Relaxed structures: P4/nmm TaMoN(001) on Pnma PtSi(100)

7 cells of TaMoN(001) on 3 of PtSi(100), with [120] along [011]; the film is strained by +1.1% and −3.9% in the plane and +1.1% along its normal. The learned potential PET-MAD placed the film on the substrate, for up to three pairs of terminations. DFT then relaxed up to 6 Å on each side of the interface, with the rest of the substrate held and the rest of the film rigid, and the same atoms of each slab alone.

The interface (28 Mo, 28 N, 30 Pt, 30 Si and 28 Ta atoms), relaxed in r2SCAN+rVV10:
144
Lattice="3.6061 5.9317 0 -7.2123 5.9317 0 0 0 43.2" pbc="T T F"
Si -6.319 6.442 7.302
Si -2.713 6.442 7.302
Si 0.893 6.442 7.302
Pt -0.911 1.81 8.118
Pt -4.517 7.742 8.118
Pt -0.911 7.742 8.118
Pt -2.712 4.213 8.225
Pt 0.895 4.213 8.225
Pt -2.712 10.145 8.225
Si -4.513 5.472 9.066
Si -0.907 5.472 9.066
Si 2.7 5.472 9.066
Si -2.709 2.467 9.899
Si 0.897 2.468 9.899
Si -2.709 8.399 9.899
Pt -0.907 1.109 10.955
Pt -2.712 4.755 11.044
Pt 0.894 4.755 11.044
Pt -4.513 7.041 10.955
Pt -0.907 7.041 10.955
Pt -2.712 10.687 11.044
Si -0.907 3.408 11.919
Si -4.513 9.34 11.919
Si -0.907 9.34 11.919
Si -6.311 6.422 12.785
Si -2.705 6.422 12.785
Si 0.902 6.422 12.785
Pt -0.901 1.819 13.751
Pt -2.705 4.113 13.808
Pt 0.902 4.113 13.808
Pt -4.508 7.751 13.751
Pt -0.901 7.751 13.751
Pt -2.705 10.044 13.808
Si -4.508 5.441 14.775
Si -0.901 5.441 14.775
Si 2.705 5.441 14.775
Si -2.717 2.512 15.6
Si 0.904 2.492 15.598
Si -2.718 8.454 15.623
Pt -0.91 1.173 16.511
Pt -4.5 7.094 16.535
Pt -0.901 7.113 16.498
Pt -2.732 4.816 16.584
Pt 0.881 4.798 16.567
Pt -2.746 10.742 16.648
Si -0.895 3.47 17.589
Si -4.508 9.336 17.627
Si -0.928 9.422 17.619
Si 0.876 6.483 18.346
Si -2.656 6.404 18.444
Si -6.338 6.475 18.471
Pt -0.961 1.793 19.32
Pt 1.029 4.041 19.344
Pt -0.951 7.786 19.326
Pt -2.667 4.131 19.401
Pt -4.457 7.555 19.393
Pt -2.828 10.176 19.492
Si -0.796 5.421 20.04
Si -4.503 5.285 20.269
Si 2.511 5.57 20.264
N -4.66 4.819 22.094
N 2.007 5.629 22.063
N -0.576 3.928 22.239
N -2.157 6.48 22.238
N -6.252 7.299 22.176
N 0.47 8.17 22.171
N -3.668 9.031 22.197
Ta -1.072 1.842 22.296
Ta 1.448 3.486 22.303
Ta -1.599 8.549 22.284
Ta -2.601 4.328 22.358
Ta -0.102 6.098 22.43
Ta -4.186 7.021 22.382
Ta -3.118 11.063 22.43
Mo -4.675 4.797 24.28
Mo 2.017 5.635 24.275
Mo -6.244 7.33 24.33
Mo 0.461 8.184 24.333
Mo -3.657 9.028 24.348
Mo -0.557 3.933 24.358
Mo -2.124 6.487 24.362
Mo -1.086 1.815 25.843
Mo 1.501 3.521 25.845
Mo -2.632 4.362 25.843
Mo -0.044 6.059 25.841
Mo -4.181 6.901 25.844
Mo -1.596 8.608 25.846
Mo -3.142 11.148 25.831
Ta -0.568 3.94 27.701
Ta -4.689 4.788 27.701
Ta 2.008 5.635 27.701
Ta -2.114 6.482 27.701
Ta -6.235 7.33 27.701
Ta 0.462 8.177 27.701
Ta -3.659 9.024 27.701
N -1.083 1.822 28.045
N 1.492 3.517 28.045
N -2.629 4.364 28.045
N -0.053 6.059 28.045
N -4.175 6.906 28.045
N -1.599 8.601 28.045
N -3.144 11.143 28.045
N -0.569 3.94 29.978
N -4.69 4.788 29.978
N 2.007 5.635 29.978
N -2.114 6.483 29.978
N -6.235 7.33 29.978
N 0.462 8.177 29.978
N -3.659 9.025 29.978
Ta -1.084 1.821 30.322
Ta 1.492 3.516 30.322
Ta -2.629 4.363 30.322
Ta -0.053 6.058 30.322
Ta -4.175 6.905 30.322
Ta -1.599 8.6 30.322
Ta -3.144 11.142 30.322
Mo -0.574 3.935 32.165
Mo -4.695 4.782 32.165
Mo 2.002 5.63 32.165
Mo -2.12 6.477 32.165
Mo -6.241 7.324 32.165
Mo 0.456 8.172 32.165
Mo -3.665 9.019 32.165
Mo -1.089 1.817 33.675
Mo 1.487 3.512 33.675
Mo -2.634 4.359 33.675
Mo -0.058 6.054 33.675
Mo -4.179 6.901 33.675
Mo -1.604 8.596 33.675
Mo -3.149 11.138 33.675
Ta -0.571 3.937 35.526
Ta -4.692 4.784 35.526
Ta 2.005 5.632 35.526
Ta -2.116 6.479 35.526
Ta -6.237 7.326 35.526
Ta 0.46 8.174 35.526
Ta -3.662 9.021 35.526
N -1.085 1.817 35.896
N 1.49 3.512 35.896
N -2.631 4.36 35.896
N -0.055 6.054 35.896
N -4.176 6.902 35.896
N -1.6 8.597 35.896
N -3.146 11.139 35.896

The strained slab of P4/nmm TaMoN(001) alone (28 Mo, 28 N and 28 Ta atoms), relaxed in r2SCAN+rVV10:
84
Lattice="3.6061 5.9317 0 -7.2123 5.9317 0 0 0 26.88" pbc="T T F"
N -0.57 3.927 6.525
N -4.691 4.775 6.525
N 2.006 5.622 6.525
N -2.115 6.469 6.525
N -6.236 7.317 6.525
N 0.461 8.164 6.525
N -3.661 9.012 6.525
Ta -1.085 1.809 6.922
Ta 1.491 3.504 6.922
Ta -2.63 4.351 6.922
Ta -0.054 6.046 6.922
Ta -4.176 6.894 6.922
Ta -1.6 8.588 6.922
Ta -3.145 11.13 6.922
Mo -0.569 3.928 8.746
Mo -4.691 4.775 8.746
Mo 2.007 5.622 8.746
Mo -2.115 6.47 8.746
Mo -6.236 7.317 8.746
Mo 0.461 8.164 8.746
Mo -3.66 9.012 8.746
Mo -1.085 1.809 10.278
Mo 1.491 3.504 10.278
Mo -2.63 4.351 10.278
Mo -0.054 6.046 10.278
Mo -4.176 6.893 10.278
Mo -1.6 8.588 10.278
Mo -3.145 11.13 10.278
Ta -0.57 3.927 12.13
Ta -4.691 4.774 12.13
Ta 2.006 5.622 12.13
Ta -2.115 6.469 12.13
Ta -6.237 7.317 12.13
Ta 0.46 8.164 12.13
Ta -3.661 9.011 12.13
N -1.085 1.809 12.475
N 1.491 3.504 12.475
N -2.631 4.351 12.475
N -0.055 6.046 12.475
N -4.176 6.893 12.475
N -1.6 8.588 12.475
N -3.146 11.13 12.475
N -0.57 3.927 14.408
N -4.691 4.775 14.408
N 2.006 5.622 14.408
N -2.116 6.469 14.408
N -6.237 7.317 14.408
N 0.46 8.164 14.408
N -3.661 9.011 14.408
Ta -1.085 1.808 14.751
Ta 1.49 3.503 14.751
Ta -2.631 4.35 14.751
Ta -0.055 6.045 14.751
Ta -4.176 6.892 14.751
Ta -1.6 8.587 14.751
Ta -3.146 11.129 14.751
Mo -0.576 3.922 16.595
Mo -4.697 4.769 16.595
Mo 2 5.617 16.595
Mo -2.121 6.464 16.595
Mo -6.243 7.311 16.595
Mo 0.455 8.159 16.595
Mo -3.667 9.006 16.595
Mo -1.09 1.804 18.105
Mo 1.486 3.499 18.105
Mo -2.636 4.346 18.105
Mo -0.06 6.041 18.105
Mo -4.181 6.888 18.105
Mo -1.605 8.583 18.105
Mo -3.151 11.125 18.105
Ta -0.572 3.924 19.956
Ta -4.694 4.771 19.956
Ta 2.004 5.619 19.956
Ta -2.118 6.466 19.956
Ta -6.239 7.313 19.956
Ta 0.458 8.161 19.956
Ta -3.663 9.008 19.956
N -1.087 1.804 20.325
N 1.489 3.499 20.325
N -2.632 4.346 20.325
N -0.057 6.041 20.325
N -4.178 6.889 20.325
N -1.602 8.583 20.325
N -3.148 11.126 20.325
